Relaxed structures: amorphous Ga76Al24 oxide

A learned potential made each cell by melting and quenching, and DFT then relaxed it at 0 K.

A cell of the glass, with its volume free (Al9Ga31O60), relaxed in r2SCAN+rVV10:
100
Lattice="10.4404 0 0 0 10.4404 0 0 0 10.4404" pbc="T T T"
Ga 5.227 5.149 0.295
Ga 1.461 1.897 0.415
Ga 4.704 8.301 0.426
O 2.987 7.662 0.535
O 2.739 0.565 0.63
O 10.144 1.642 0.613
Ga 8.466 9.36 0.622
Al 7.866 4.248 0.699
Ga 9.537 6.444 0.655
Ga 6.31 1.971 0.773
O 2.399 3.398 0.809
Ga 1.361 8.669 0.848
O 5.619 6.818 1.013
O 6.022 3.787 1.315
O 0.669 6.954 1.48
O 10.093 9.502 1.455
O 7.639 0.738 1.689
O 8.078 5.922 1.74
O 7.37 8.664 1.908
O 4.753 9.454 1.852
Ga 9.118 1.783 2.158
Al 6.837 7.049 2.249
O 5.229 1.5 2.425
O 8.563 3.494 2.376
O 3.646 5.481 2.399
Ga 3.392 0.283 2.467
O 1.857 9.567 2.502
Ga 2.681 3.648 2.631
Ga 2.021 6.382 2.595
Ga 6.318 10.152 2.611
Al 0.236 9.846 3.114
O 2.388 1.798 3.217
O 1.232 4.763 3.178
O 10.001 0.996 3.579
Al 5.48 2.777 3.666
O 6.057 6.962 3.83
O 6.346 4.323 3.924
Ga 4.8 5.438 3.884
Ga 8.171 4.283 4.029
O 2.048 7.515 4.036
O 3.95 3.606 4.1
O 3.927 10.153 4.249
O 6.737 9.868 4.359
O 10.055 8.901 4.494
O 9.249 5.638 4.796
Ga 3.405 8.483 4.838
O 6.158 1.831 4.941
Ga 0.526 4.84 4.881
Ga 2.447 1.95 5.107
Ga 8.386 9.536 5.206
O 8.578 2.989 5.309
Ga 10.052 1.776 5.424
O 0.96 3.149 5.372
O 4.226 6.426 5.397
Ga 5.285 0.209 5.517
Al 6.001 7.301 5.649
Ga 0.812 7.885 5.662
O 7.636 8.046 5.914
O 1.165 0.806 6.022
O 1.277 6.024 6.064
O 8.694 0.648 6.159
O 3.882 1.57 6.225
Al 7.372 1.94 6.235
O 4.935 8.734 6.182
O 2.299 8.759 6.317
Ga 8.636 6.562 6.434
O 6.675 5.973 6.637
Ga 3.017 5.796 6.695
O 9.963 7.854 7.073
O 6.266 0.582 7.159
Ga 4.688 2.839 7.304
O 6.517 3.184 7.265
O 3.351 4.139 7.342
O 8.932 5.233 7.694
Ga 3.717 8.724 7.705
Ga 1.417 0.716 7.844
Ga 7.124 4.784 7.973
O 9.73 2.604 8.124
O 3.269 6.99 8.075
O 3.075 10.342 8.342
Ga 10.165 4.307 8.728
Al 10.147 8.558 8.69
O 0.024 10.33 8.727
Ga 6.357 10.178 8.767
O 1.836 2.19 9.002
O 1.408 5.05 8.998
O 5.203 8.729 9.076
O 4.331 2.74 9.162
Al 2.808 3.834 9.221
Ga 9.131 1.45 9.409
O 1.147 7.962 9.477
O 8.053 10.289 9.481
Ga 3.798 1.028 9.622
Al 2.376 6.574 9.568
O 6.817 5.081 9.725
O 3.643 5.271 9.925
O 9.011 7.866 9.957
O 5.528 0.66 10.164
O 7.808 2.602 10.26
O 9.491 4.733 10.42
